Relaxed structures from a DFT study of an adatom of Bi on free-standing monolayer 1T-SnSe2

They can include metastable forms and reference structures, such as a clean host or a free molecule. Learned potentials proposed many of the starting structures, and made any amorphous part.

A slab (BiSe72Sn36, net moment 1 μB), relaxed in HSE06:
109
Lattice="22.9362 0 0 -11.4681 19.8634 0 0 0 19" pbc="T T F"
Se 3.919 4.475 7.012
Se 9.552 14.232 7.012
Se 1.897 1.105 7.141
Se 5.726 1.103 7.12
Se 7.68 4.414 7.108
Se 1.895 7.741 7.143
Se 5.75 7.744 7.106
Se 9.573 7.716 7.117
Se 3.81 11.043 7.145
Se 7.637 11.012 7.107
Se 11.486 11.006 7.108
Se 5.712 14.352 7.143
Se 13.377 14.353 7.12
Se -7.66 17.665 7.136
Se 11.46 17.669 7.141
Se 17.205 0.999 7.235
Se 9.558 1.09 7.151
Se 13.368 1.096 7.183
Se -0.044 4.409 7.221
Se 11.49 4.404 7.155
Se 15.279 4.421 7.177
Se 19.206 4.465 7.235
Se -1.912 7.732 7.2
Se 13.4 7.712 7.155
Se 17.203 7.738 7.183
Se -3.829 11.049 7.172
Se -0.009 11.048 7.17
Se 15.304 11.041 7.151
Se 1.896 14.347 7.17
Se -5.729 14.353 7.152
Se -1.92 14.351 7.171
Se -3.826 17.649 7.152
Se -0.015 17.656 7.172
Se 3.816 17.653 7.2
Se 7.628 17.697 7.221
Se 20.935 1.156 7.359
Sn 2.082 3.414 8.501
Sn 9.553 16.354 8.501
Sn 3.833 -0.001 8.696
Sn 5.784 3.314 8.655
Sn 9.568 3.304 8.709
Sn 17.132 3.352 8.749
Sn 7.662 6.625 8.673
Sn 11.478 6.616 8.711
Sn 3.845 6.667 8.666
Sn -5.735 9.946 8.735
Sn -1.914 9.947 8.747
Sn 1.906 9.949 8.718
Sn 5.733 9.933 8.694
Sn 9.562 9.916 8.674
Sn 13.391 9.926 8.709
Sn -7.642 13.244 8.706
Sn -3.828 13.248 8.73
Sn -0.008 13.247 8.736
Sn 3.805 13.238 8.718
Sn 7.617 13.201 8.667
Sn 11.491 13.198 8.655
Sn -9.551 16.545 8.696
Sn 1.897 16.547 8.747
Sn -5.739 16.556 8.712
Sn -1.919 16.555 8.73
Sn -11.441 19.848 8.737
Sn -3.822 19.86 8.705
Sn -0.012 19.857 8.735
Sn 13.367 3.3 8.751
Sn -1.936 3.398 8.842
Sn 15.294 6.638 8.751
Sn -3.84 6.659 8.785
Sn 0.007 6.666 8.753
Sn 5.699 16.525 8.754
Sn 7.557 19.841 8.842
Sn 3.781 19.86 8.785
Se 3.811 2.254 10.196
Se 1.955 5.506 10.224
Se 5.739 5.514 10.214
Se 7.652 8.824 10.242
Se 9.562 12.136 10.214
Se 7.678 15.418 10.225
Se 11.422 15.436 10.196
Se 7.624 2.22 10.262
Se 11.443 2.209 10.296
Se 9.545 5.528 10.258
Se 13.37 5.523 10.294
Se 0.034 8.845 10.314
Se 3.832 8.825 10.264
Se 11.454 8.834 10.258
Se 15.277 8.85 10.297
Se -3.832 8.864 10.323
Se 1.916 12.136 10.294
Se 5.742 12.133 10.264
Se -5.743 12.154 10.292
Se -1.916 12.155 10.305
Se 13.358 12.151 10.262
Se -0.016 15.446 10.305
Se 3.825 15.411 10.314
Se -7.674 15.454 10.271
Se -3.837 15.458 10.29
Se -9.501 18.728 10.299
Se -5.752 18.783 10.271
Se -1.929 18.761 10.291
Se 1.876 18.751 10.323
Se 15.19 2.179 10.352
Se -1.889 5.598 10.366
Se 17.176 5.62 10.352
Se 5.676 18.701 10.366
Se 19.081 2.226 10.525
Se -0.02 2.301 10.494
Se 9.466 18.73 10.494
Bi 21.13 1.043 11.988

A slab (BiSe72Sn36, net moment 1 μB), relaxed in HSE06:
109
Lattice="22.9362 0 0 -11.4681 19.8634 0 0 0 19" pbc="T T F"
Se 9.553 1.096 7.512
Se 13.385 1.103 7.512
Se 7.638 4.414 7.52
Se 11.477 4.416 7.508
Se 15.292 4.414 7.523
Se -1.902 7.712 7.527
Se 1.904 7.718 7.523
Se 5.738 7.71 7.503
Se 9.561 7.721 7.505
Se 13.382 7.715 7.508
Se 17.203 7.718 7.511
Se -3.83 11.041 7.494
Se 0.006 11.04 7.492
Se 3.817 11.04 7.485
Se 7.659 11.04 7.504
Se 11.464 11.043 7.521
Se 15.293 11.042 7.512
Se -5.735 14.348 7.533
Se -1.914 14.346 7.499
Se 1.912 14.338 7.493
Se 5.736 14.354 7.525
Se -3.826 17.656 7.532
Se -0.007 17.661 7.495
Se 3.838 17.655 7.529
Se 5.721 1.099 7.586
Se 17.219 1.087 7.587
Se 2.024 1.158 7.618
Se 20.915 1.165 7.633
Se 3.825 4.41 7.577
Se 19.133 4.409 7.584
Se 9.562 14.344 7.58
Se 13.374 14.356 7.587
Se 11.476 17.531 7.618
Se -0.012 4.406 7.651
Se -7.667 17.67 7.653
Se 7.647 17.674 7.652
Sn -11.463 19.859 8.645
Sn 5.768 3.329 9.125
Sn 9.567 3.315 9.082
Sn 13.375 3.314 9.082
Sn 17.174 3.326 9.128
Sn 7.658 6.624 9.076
Sn 11.471 6.618 9.072
Sn 15.284 6.623 9.082
Sn -3.838 6.662 9.098
Sn 0.003 6.669 9.129
Sn 3.844 6.664 9.092
Sn -5.728 9.932 9.067
Sn -1.911 9.945 9.063
Sn 1.915 9.944 9.058
Sn 5.732 9.932 9.057
Sn 9.56 9.918 9.078
Sn 13.38 9.919 9.083
Sn -7.616 13.203 9.103
Sn -3.812 13.234 9.068
Sn 0.001 13.241 9.053
Sn 3.814 13.232 9.06
Sn 7.619 13.202 9.094
Sn 11.468 13.202 9.127
Sn -5.695 16.53 9.138
Sn -1.9 16.547 9.068
Sn 1.901 16.545 9.064
Sn 5.694 16.526 9.132
Sn -3.775 19.856 9.102
Sn 0.002 19.857 9.067
Sn 3.779 19.855 9.1
Sn -1.951 3.409 9.242
Sn 1.957 3.411 9.231
Sn -9.493 16.465 9.239
Sn 9.493 16.462 9.234
Sn 7.541 19.847 9.245
Sn -7.538 19.85 9.238
Se 11.477 2.196 10.638
Se 9.567 5.529 10.639
Se 13.374 5.521 10.641
Se 7.65 8.823 10.633
Se 11.463 8.811 10.64
Se 15.303 8.823 10.639
Se -3.834 8.856 10.644
Se 3.831 8.856 10.637
Se -5.708 12.111 10.646
Se -1.902 12.148 10.628
Se 1.908 12.141 10.623
Se 5.712 12.117 10.638
Se -0.003 15.435 10.628
Se -1.874 18.751 10.645
Se 1.88 18.756 10.645
Se 3.858 2.215 10.743
Se 7.667 2.208 10.666
Se 15.262 2.204 10.667
Se 5.754 5.539 10.66
Se 17.189 5.544 10.666
Se -1.959 5.632 10.719
Se 1.966 5.64 10.715
Se 0.011 8.866 10.654
Se 9.549 12.11 10.662
Se 13.387 12.118 10.667
Se -7.584 15.341 10.725
Se 7.567 15.339 10.718
Se -3.777 15.421 10.662
Se 3.794 15.418 10.656
Se 11.478 15.41 10.745
Se 5.612 18.745 10.722
Se -5.611 18.761 10.724
Se 19.101 2.212 10.752
Se 0.001 2.762 11.024
Se -9.085 18.487 11.001
Se 9.078 18.483 11.022
Bi 22.919 0.014 11.515

A slab (BiSe72Sn36, charge -1), relaxed in HSE06:
109
Lattice="22.9362 0 0 -11.4681 19.8634 0 0 0 19" pbc="T T F"
Se 9.548 1.102 7.514
Se 13.389 1.087 7.507
Se 7.646 4.409 7.526
Se 11.45 4.417 7.498
Se 15.31 4.415 7.51
Se -1.902 7.721 7.518
Se 1.908 7.704 7.528
Se 5.728 7.718 7.509
Se 9.554 7.706 7.497
Se 13.375 7.723 7.49
Se 17.206 7.704 7.489
Se -3.8 11.044 7.473
Se -0.011 11.047 7.485
Se 3.842 11.045 7.489
Se 7.636 11.05 7.505
Se 11.483 11.047 7.511
Se 15.274 11.046 7.491
Se -1.903 14.33 7.487
Se 5.745 14.344 7.532
Se -5.733 14.358 7.523
Se 1.918 14.351 7.495
Se -3.842 17.659 7.535
Se 0.022 17.662 7.493
Se 3.825 17.663 7.533
Se 5.72 1.071 7.601
Se 17.218 1.103 7.587
Se 20.923 1.151 7.622
Se 3.788 4.411 7.599
Se 19.103 4.421 7.571
Se 13.386 14.332 7.574
Se 9.563 14.363 7.589
Se 11.456 17.539 7.629
Se 2.024 1.169 7.657
Se 0.037 4.41 7.655
Se -7.624 17.678 7.661
Se 7.693 17.675 7.656
Sn 22.934 -0.002 8.662
Sn -5.729 9.934 9.045
Sn -1.913 9.945 9.05
Sn 0.003 13.242 9.046
Sn 5.755 3.32 9.143
Sn 9.559 3.313 9.079
Sn 13.37 3.316 9.073
Sn 17.172 3.333 9.122
Sn 7.649 6.62 9.077
Sn 11.465 6.619 9.057
Sn 15.28 6.627 9.063
Sn -3.842 6.667 9.082
Sn -0.002 6.669 9.132
Sn 3.837 6.661 9.103
Sn 1.912 9.946 9.059
Sn 5.73 9.933 9.061
Sn 9.558 9.921 9.072
Sn 13.379 9.919 9.064
Sn -7.614 13.201 9.087
Sn -3.81 13.232 9.053
Sn 3.818 13.239 9.065
Sn 7.623 13.208 9.102
Sn 11.474 13.205 9.125
Sn -5.691 16.524 9.137
Sn -1.896 16.544 9.064
Sn 1.907 16.549 9.067
Sn 5.707 16.536 9.143
Sn -3.78 19.854 9.109
Sn 0 19.857 9.066
Sn 3.782 19.86 9.102
Sn -1.957 3.419 9.234
Sn -9.484 16.456 9.241
Sn 9.503 16.469 9.249
Sn 7.547 19.858 9.244
Sn 1.947 3.409 9.269
Sn -7.541 19.842 9.271
Se 11.452 2.198 10.635
Se 9.566 5.521 10.633
Se 13.366 5.541 10.627
Se 7.627 8.822 10.632
Se 11.483 8.806 10.627
Se 15.277 8.822 10.621
Se -3.823 8.855 10.627
Se 3.843 8.855 10.642
Se -5.711 12.122 10.631
Se -1.902 12.14 10.616
Se 5.713 12.11 10.642
Se 1.903 12.159 10.623
Se 0.017 15.43 10.626
Se -1.878 18.762 10.649
Se 1.879 18.752 10.644
Se 7.69 2.198 10.675
Se 15.275 2.21 10.663
Se 19.059 2.224 10.748
Se 17.182 5.546 10.651
Se 1.962 5.639 10.732
Se 5.746 5.558 10.673
Se -1.974 5.662 10.717
Se -0.022 8.871 10.652
Se 9.549 12.122 10.663
Se 13.397 12.103 10.654
Se -7.545 15.324 10.723
Se 7.603 15.336 10.732
Se -3.797 15.411 10.657
Se 3.771 15.422 10.663
Se -5.601 18.736 10.736
Se 5.614 18.779 10.731
Se 3.823 2.213 10.782
Se 11.449 15.397 10.755
Se -0.007 2.765 11.039
Se 9.104 18.498 11.004
Se -9.073 18.472 11.057
Bi 0.053 0.019 11.527

A slab (BiSe72Sn36, charge -1), relaxed in HSE06:
109
Lattice="22.9362 0 0 -11.4681 19.8634 0 0 0 19" pbc="T T F"
Se 9.552 1.079 7.52
Se 13.388 1.095 7.517
Se 7.631 4.413 7.516
Se 11.489 4.413 7.501
Se 15.294 4.41 7.521
Se -1.901 7.709 7.534
Se 1.906 7.722 7.525
Se 5.736 7.701 7.495
Se 9.564 7.717 7.491
Se 13.388 7.703 7.496
Se 17.212 7.718 7.511
Se -3.834 11.05 7.505
Se 3.804 11.046 7.484
Se 7.665 11.042 7.491
Se 11.461 11.044 7.509
Se 15.308 11.049 7.511
Se 0.014 11.05 7.503
Se -1.913 14.347 7.521
Se 1.905 14.327 7.505
Se 5.731 14.35 7.523
Se -0.018 17.659 7.512
Se 3.84 17.655 7.537
Se 2.025 1.147 7.624
Se 5.724 1.095 7.598
Se 17.221 1.068 7.591
Se 20.915 1.166 7.642
Se -0.028 4.419 7.648
Se 3.842 4.424 7.572
Se 19.152 4.415 7.59
Se -5.734 14.342 7.55
Se 9.556 14.324 7.565
Se 13.381 14.356 7.588
Se 11.488 17.535 7.616
Se -3.819 17.659 7.554
Se 7.628 17.679 7.647
Se -7.678 17.677 7.666
Sn -11.464 19.857 8.65
Sn 5.767 3.329 9.128
Sn 9.57 3.312 9.081
Sn 13.383 3.31 9.08
Sn 17.187 3.319 9.132
Sn 7.66 6.623 9.067
Sn 11.476 6.615 9.057
Sn 15.291 6.617 9.075
Sn -3.833 6.659 9.102
Sn 0.007 6.669 9.132
Sn 3.847 6.665 9.088
Sn -5.726 9.93 9.071
Sn -1.908 9.944 9.075
Sn 1.918 9.944 9.064
Sn 5.734 9.93 9.051
Sn 9.562 9.915 9.062
Sn 13.383 9.916 9.073
Sn -7.618 13.203 9.11
Sn -3.813 13.235 9.088
Sn 0.002 13.24 9.071
Sn 3.815 13.229 9.065
Sn 7.618 13.197 9.083
Sn 11.468 13.201 9.119
Sn -1.902 16.546 9.092
Sn 1.902 16.542 9.079
Sn 5.696 16.521 9.133
Sn -3.777 19.857 9.119
Sn 0.005 19.855 9.079
Sn 3.785 19.851 9.106
Sn 1.962 3.418 9.231
Sn -9.499 16.464 9.246
Sn -5.702 16.533 9.164
Sn 9.489 16.453 9.224
Sn -1.94 3.409 9.255
Sn 7.545 19.839 9.256
Sn -7.543 19.855 9.254
Se 11.491 2.196 10.642
Se 9.575 5.54 10.631
Se 13.377 5.519 10.632
Se 3.831 8.85 10.637
Se 7.666 8.816 10.624
Se 11.459 8.802 10.626
Se 15.309 8.813 10.634
Se 1.911 12.138 10.634
Se 5.72 12.12 10.635
Se -1.901 12.154 10.646
Se -0.008 15.429 10.649
Se 7.665 2.208 10.673
Se 15.258 2.196 10.671
Se 5.759 5.545 10.656
Se -1.956 5.636 10.727
Se 17.193 5.552 10.667
Se 1.974 5.661 10.718
Se -3.841 8.847 10.651
Se 0.024 8.862 10.663
Se -5.712 12.105 10.656
Se 9.547 12.103 10.65
Se 13.387 12.117 10.664
Se -7.605 15.331 10.742
Se 7.554 15.319 10.715
Se -3.77 15.415 10.686
Se 3.806 15.408 10.665
Se 11.485 15.391 10.745
Se 5.611 18.739 10.729
Se -5.615 18.778 10.747
Se -1.873 18.754 10.663
Se 1.886 18.763 10.657
Se 3.878 2.217 10.753
Se 19.12 2.202 10.768
Se 0.009 2.768 11.035
Se -9.11 18.497 11.006
Se 9.078 18.468 11.033
Bi 22.885 0.028 11.516

A slab (BiSe72Sn36, charge +2, net moment 1 μB), relaxed in rev-vdW-DF2:
109
Lattice="23.0873 0 0 -11.5437 19.9942 0 0 0 19" pbc="T T F"
Se 3.94 4.499 6.923
Se 15.296 4.499 6.921
Se 9.619 14.334 6.923
Se 7.712 4.441 6.999
Se 11.524 4.441 6.999
Se 5.776 7.795 7
Se 9.618 7.778 6.983
Se 13.461 7.795 6.998
Se 7.682 11.096 7
Se 11.555 11.097 6.999
Se 5.76 1.098 7.059
Se 9.618 1.094 7.055
Se 13.477 1.098 7.058
Se -1.925 7.744 7.113
Se 1.905 7.775 7.059
Se 17.333 7.775 7.058
Se -3.844 11.112 7.09
Se -0.006 11.112 7.091
Se 3.831 11.119 7.056
Se 15.406 11.119 7.055
Se -5.768 14.446 7.091
Se -1.925 14.442 7.099
Se 1.918 14.446 7.091
Se 5.763 14.459 7.059
Se 13.474 14.459 7.059
Se -7.726 17.791 7.114
Se -3.85 17.769 7.091
Se 0 17.769 7.091
Se 3.876 17.791 7.113
Se 1.842 1.073 7.17
Se 17.396 1.073 7.169
Se -0.076 4.394 7.169
Se 19.313 4.394 7.168
Se 7.701 17.864 7.169
Se 11.536 17.864 7.17
Se 21.163 1.112 7.427
Sn 2.117 3.446 8.472
Sn 17.12 3.447 8.469
Sn 9.619 16.44 8.472
Sn 5.83 3.339 8.608
Sn 9.618 3.334 8.633
Sn 13.407 3.339 8.607
Sn 3.88 6.715 8.608
Sn 7.707 6.674 8.594
Sn 11.53 6.674 8.594
Sn 15.357 6.716 8.607
Sn 5.77 9.999 8.634
Sn 9.619 9.985 8.594
Sn 13.467 9.999 8.633
Sn 7.669 13.278 8.608
Sn 11.568 13.278 8.608
Sn 3.892 -0.002 8.713
Sn 15.345 -0.002 8.711
Sn -3.869 6.707 8.711
Sn 0.018 6.707 8.713
Sn -5.773 10.016 8.673
Sn -1.925 10.013 8.707
Sn 1.923 10.015 8.674
Sn -7.682 13.323 8.674
Sn -3.845 13.334 8.702
Sn -0.005 13.334 8.702
Sn 3.832 13.323 8.674
Sn -9.595 16.626 8.713
Sn 5.745 16.626 8.713
Sn -5.761 16.657 8.707
Sn -1.925 16.659 8.702
Sn 1.911 16.657 8.707
Sn -3.835 19.987 8.674
Sn -0.015 19.987 8.673
Sn -1.925 3.412 8.872
Sn -11.477 19.957 8.872
Sn 7.627 19.957 8.872
Se 3.846 2.272 10.223
Se 15.391 2.273 10.222
Se 1.964 5.531 10.223
Se 17.272 5.53 10.221
Se 5.773 5.557 10.195
Se 9.619 5.571 10.21
Se 13.464 5.557 10.193
Se 7.708 8.88 10.211
Se 11.529 8.88 10.21
Se 9.619 12.217 10.195
Se 7.737 15.529 10.224
Se 11.5 15.529 10.224
Se 7.687 2.233 10.252
Se 11.551 2.233 10.251
Se -3.869 8.892 10.309
Se 0.019 8.892 10.309
Se 3.851 8.876 10.253
Se 15.386 8.876 10.251
Se -5.778 12.217 10.291
Se -1.925 12.225 10.31
Se 1.928 12.217 10.292
Se 5.783 12.223 10.253
Se 13.454 12.222 10.252
Se -7.703 15.533 10.31
Se 3.853 15.534 10.309
Se -3.845 15.551 10.311
Se -0.005 15.551 10.31
Se -5.759 18.901 10.31
Se -1.925 18.892 10.291
Se 1.91 18.901 10.309
Se -1.925 5.615 10.375
Se -9.57 18.856 10.376
Se 5.72 18.856 10.375
Se 0.028 2.24 10.584
Se 19.209 2.24 10.583
Se 9.619 18.851 10.584
Bi 21.162 1.113 12.079

A slab (BiSe72Sn36, charge +1), relaxed in rev-vdW-DF2:
109
Lattice="23.0873 0 0 -11.5437 19.9942 0 0 0 19" pbc="T T F"
Se 11.544 4.441 7.444
Se 9.618 7.777 7.443
Se 13.47 7.777 7.445
Se 5.761 1.113 7.516
Se 9.618 1.111 7.456
Se 13.471 1.111 7.456
Se 17.327 1.112 7.517
Se 2.043 1.181 7.548
Se 3.843 4.432 7.516
Se 7.695 4.442 7.457
Se 15.392 4.443 7.459
Se 19.243 4.434 7.517
Se -1.911 7.773 7.486
Se 1.91 7.772 7.484
Se 5.771 7.773 7.454
Se 17.316 7.773 7.457
Se -3.845 11.11 7.457
Se 0 11.104 7.466
Se 3.845 11.11 7.454
Se 7.698 11.111 7.454
Se 11.544 11.109 7.458
Se 15.39 11.11 7.457
Se -1.927 14.442 7.467
Se 1.927 14.442 7.465
Se 13.461 14.448 7.516
Se -5.767 14.454 7.486
Se 5.768 14.454 7.484
Se 9.627 14.45 7.517
Se 11.542 17.636 7.549
Se -3.857 17.762 7.486
Se 0 17.769 7.456
Se 3.857 17.763 7.485
Se 21.045 1.179 7.551
Se 0.001 4.431 7.596
Se -7.705 17.779 7.594
Se 7.708 17.779 7.597
Sn 0.002 0 8.62
Sn 11.543 6.665 9.045
Sn 9.629 3.339 9.055
Sn 13.457 3.339 9.056
Sn 5.809 3.354 9.096
Sn 17.277 3.354 9.097
Sn -3.868 6.706 9.085
Sn 0 6.712 9.122
Sn 3.867 6.706 9.082
Sn 7.706 6.67 9.054
Sn 15.381 6.67 9.057
Sn -5.768 9.999 9.055
Sn -1.926 10.009 9.069
Sn 1.926 10.009 9.067
Sn 5.768 9.999 9.051
Sn 9.62 9.985 9.054
Sn 13.467 9.986 9.056
Sn -7.67 13.292 9.084
Sn -3.838 13.322 9.069
Sn 0 13.33 9.064
Sn 3.838 13.322 9.068
Sn 7.67 13.293 9.083
Sn 11.543 13.286 9.096
Sn -5.731 16.638 9.124
Sn 5.73 16.639 9.121
Sn -1.913 16.658 9.069
Sn 1.912 16.657 9.068
Sn -3.802 19.99 9.083
Sn 0 19.99 9.053
Sn 3.803 19.991 9.084
Sn 19.133 -0.002 9.197
Sn -1.976 3.427 9.195
Sn 1.975 3.426 9.198
Sn -9.564 16.571 9.193
Sn 9.564 16.571 9.2
Sn -7.588 19.992 9.195
Se 3.873 2.235 10.749
Se 7.719 2.235 10.679
Se 11.543 2.22 10.654
Se 15.368 2.234 10.68
Se 19.214 2.237 10.749
Se -1.969 5.644 10.739
Se 1.969 5.645 10.738
Se 5.795 5.569 10.678
Se 9.626 5.558 10.651
Se 13.46 5.558 10.652
Se 17.293 5.568 10.681
Se -3.861 8.917 10.675
Se 0.001 8.923 10.695
Se 3.862 8.917 10.672
Se 7.694 8.887 10.653
Se 11.543 8.879 10.652
Se 15.393 8.888 10.656
Se -5.752 12.192 10.675
Se -1.921 12.22 10.672
Se 1.922 12.22 10.67
Se 5.752 12.192 10.672
Se 9.618 12.192 10.679
Se 13.468 12.192 10.68
Se -7.641 15.467 10.738
Se -3.817 15.533 10.696
Se 0 15.549 10.671
Se 3.817 15.533 10.694
Se 7.639 15.467 10.739
Se 11.545 15.523 10.749
Se -5.671 18.878 10.738
Se -1.89 18.88 10.674
Se 1.892 18.88 10.674
Se 5.671 18.877 10.738
Se -0.002 2.773 11.016
Se -9.14 18.606 11.012
Se 9.142 18.61 11.018
Bi 0 0 11.557

A slab (BiSe72Sn36, net moment 1 μB), relaxed in rev-vdW-DF2:
109
Lattice="23.0873 0 0 -11.5437 19.9942 0 0 0 19" pbc="T T F"
Se 13.466 7.777 7.449
Se 5.768 1.101 7.525
Se 9.615 1.11 7.464
Se 13.474 1.103 7.46
Se 17.32 1.115 7.518
Se 21.05 1.173 7.542
Se 3.835 4.438 7.527
Se 7.7 4.44 7.467
Se 11.537 4.444 7.451
Se 15.4 4.442 7.461
Se 19.234 4.442 7.516
Se -1.912 7.775 7.491
Se 1.916 7.768 7.493
Se 5.766 7.775 7.465
Se 9.621 7.769 7.451
Se 17.322 7.768 7.458
Se -3.833 11.109 7.46
Se -0.005 11.11 7.474
Se 3.854 11.11 7.464
Se 7.69 11.114 7.463
Se 11.552 11.109 7.463
Se 15.385 11.113 7.46
Se -1.919 14.433 7.472
Se 1.925 14.443 7.475
Se 5.772 14.447 7.492
Se 9.623 14.45 7.523
Se 13.471 14.438 7.519
Se -5.768 14.454 7.492
Se -3.86 17.765 7.493
Se 0.011 17.767 7.462
Se 3.852 17.766 7.492
Se 2.043 1.182 7.562
Se 0.019 4.433 7.597
Se 11.539 17.638 7.552
Se -7.69 17.779 7.601
Se 7.72 17.774 7.594
Sn -0.002 0 8.621
Sn 9.629 3.337 9.063
Sn 13.459 3.337 9.061
Sn 5.806 3.35 9.108
Sn 17.281 3.354 9.099
Sn -3.866 6.706 9.086
Sn 0.001 6.709 9.13
Sn 3.866 6.705 9.093
Sn 7.705 6.668 9.064
Sn 11.543 6.664 9.051
Sn 15.382 6.67 9.06
Sn -5.767 9.999 9.057
Sn -1.924 10.008 9.075
Sn 1.927 10.009 9.077
Sn 5.769 9.999 9.062
Sn 9.621 9.986 9.063
Sn 13.468 9.985 9.06
Sn -7.668 13.291 9.088
Sn -3.836 13.32 9.074
Sn 0.002 13.329 9.072
Sn 3.841 13.323 9.077
Sn 7.671 13.293 9.091
Sn 11.546 13.288 9.103
Sn -5.729 16.637 9.13
Sn 5.738 16.641 9.13
Sn -1.91 16.656 9.076
Sn 1.917 16.657 9.076
Sn -3.803 19.988 9.092
Sn 0.001 19.989 9.06
Sn 3.805 19.989 9.088
Sn 19.135 -0.002 9.194
Sn -1.975 3.428 9.193
Sn 1.974 3.426 9.211
Sn -9.56 16.568 9.202
Sn 9.567 16.571 9.202
Sn -7.587 19.989 9.211
Se 7.729 2.226 10.689
Se 11.537 2.219 10.661
Se 15.376 2.23 10.684
Se 19.205 2.237 10.75
Se 1.976 5.644 10.748
Se 5.791 5.575 10.69
Se 9.631 5.555 10.658
Se 13.458 5.564 10.657
Se 17.297 5.567 10.682
Se -1.976 5.652 10.743
Se -3.855 8.912 10.678
Se -0.008 8.923 10.703
Se 3.868 8.912 10.682
Se 7.688 8.886 10.663
Se 11.552 8.873 10.657
Se 15.386 8.886 10.659
Se -5.755 12.197 10.68
Se -1.917 12.217 10.678
Se 1.92 12.226 10.68
Se 5.758 12.19 10.681
Se 9.616 12.197 10.688
Se 13.476 12.188 10.684
Se -7.628 15.459 10.745
Se -3.822 15.53 10.703
Se 0.009 15.544 10.679
Se 3.811 15.534 10.704
Se 7.653 15.459 10.746
Se -5.662 18.872 10.748
Se -1.894 18.884 10.682
Se 1.896 18.879 10.679
Se 5.669 18.89 10.744
Se 3.865 2.237 10.766
Se 11.534 15.518 10.757
Se 0 2.771 11.021
Se -9.141 18.606 11.039
Se 9.151 18.611 11.01
Bi 0.018 0 11.551

A slab (BiSe72Sn36, charge -1), relaxed in r2SCAN+rVV10:
109
Lattice="22.8928 0 0 -11.4464 19.8258 0 0 0 19" pbc="T T F"
Se 3.894 4.447 7.045
Se 9.542 14.231 7.048
Se 5.709 1.102 7.145
Se 7.655 4.406 7.127
Se 11.446 4.391 7.148
Se 15.22 4.43 7.124
Se 5.741 7.736 7.127
Se 9.537 7.712 7.128
Se 13.367 7.719 7.149
Se 7.618 10.987 7.128
Se 11.458 10.994 7.129
Se 13.346 14.33 7.147
Se 1.902 1.094 7.159
Se 9.546 1.092 7.169
Se 13.335 1.099 7.178
Se 17.185 1.054 7.221
Se -0.042 4.415 7.206
Se 19.126 4.416 7.221
Se -1.896 7.721 7.199
Se 1.886 7.735 7.157
Se 17.162 7.729 7.179
Se -3.817 11.026 7.196
Se -0.009 11.017 7.192
Se 3.801 11.023 7.17
Se 15.274 11.013 7.171
Se -5.706 14.329 7.184
Se -1.921 14.326 7.2
Se 1.901 14.325 7.192
Se 5.692 14.326 7.159
Se -7.642 17.629 7.171
Se -3.816 17.603 7.183
Se -0.01 17.619 7.196
Se 3.812 17.607 7.2
Se 11.449 17.631 7.161
Se 7.602 17.655 7.208
Se 20.907 1.146 7.34
Sn 2.062 3.392 8.56
Sn 9.54 16.345 8.564
Sn 3.831 -0.001 8.744
Sn 5.767 3.306 8.695
Sn 9.542 3.3 8.736
Sn 13.324 3.3 8.742
Sn 17.056 3.37 8.677
Sn 3.835 6.647 8.703
Sn 7.64 6.613 8.707
Sn 11.444 6.61 8.724
Sn 15.251 6.637 8.742
Sn 5.721 9.915 8.732
Sn 9.539 9.903 8.708
Sn 13.359 9.913 8.738
Sn 7.607 13.181 8.705
Sn 11.466 13.179 8.698
Sn -9.529 16.509 8.745
Sn -3.816 19.821 8.749
Sn -1.915 3.388 8.816
Sn -3.828 6.647 8.786
Sn 0.013 6.651 8.771
Sn -5.724 9.929 8.765
Sn -1.909 9.927 8.78
Sn 1.905 9.928 8.757
Sn -7.627 13.221 8.751
Sn -3.819 13.224 8.776
Sn -0.005 13.221 8.777
Sn 3.801 13.212 8.758
Sn -5.727 16.524 8.763
Sn -1.915 16.522 8.776
Sn 1.895 16.516 8.781
Sn 5.694 16.489 8.774
Sn -11.4 19.8 8.765
Sn -0.014 19.819 8.764
Sn 3.776 19.817 8.786
Sn 7.555 19.79 8.817
Se 3.821 2.24 10.262
Se 7.62 2.228 10.315
Se 11.44 2.211 10.33
Se 15.216 2.219 10.336
Se 1.931 5.495 10.28
Se 5.736 5.5 10.27
Se 9.526 5.511 10.299
Se 13.358 5.505 10.306
Se 17.133 5.54 10.336
Se 3.824 8.812 10.318
Se 7.638 8.807 10.292
Se 11.437 8.82 10.3
Se 15.252 8.812 10.331
Se -5.721 12.116 10.349
Se 1.921 12.108 10.35
Se 5.727 12.108 10.319
Se 9.552 12.108 10.273
Se 13.327 12.113 10.317
Se -7.655 15.429 10.338
Se 7.653 15.407 10.283
Se 11.417 15.397 10.265
Se -5.743 18.742 10.337
Se -1.907 18.723 10.348
Se -1.888 5.56 10.381
Se -3.829 8.834 10.363
Se 0.022 8.818 10.358
Se -1.918 12.12 10.361
Se -3.825 15.426 10.353
Se -0.009 15.428 10.361
Se 3.82 15.398 10.359
Se -9.474 18.688 10.36
Se 1.881 18.726 10.363
Se 5.688 18.682 10.383
Se 19.029 2.231 10.496
Se 0.011 2.296 10.509
Se 9.465 18.67 10.51
Bi 21.033 1.075 11.955
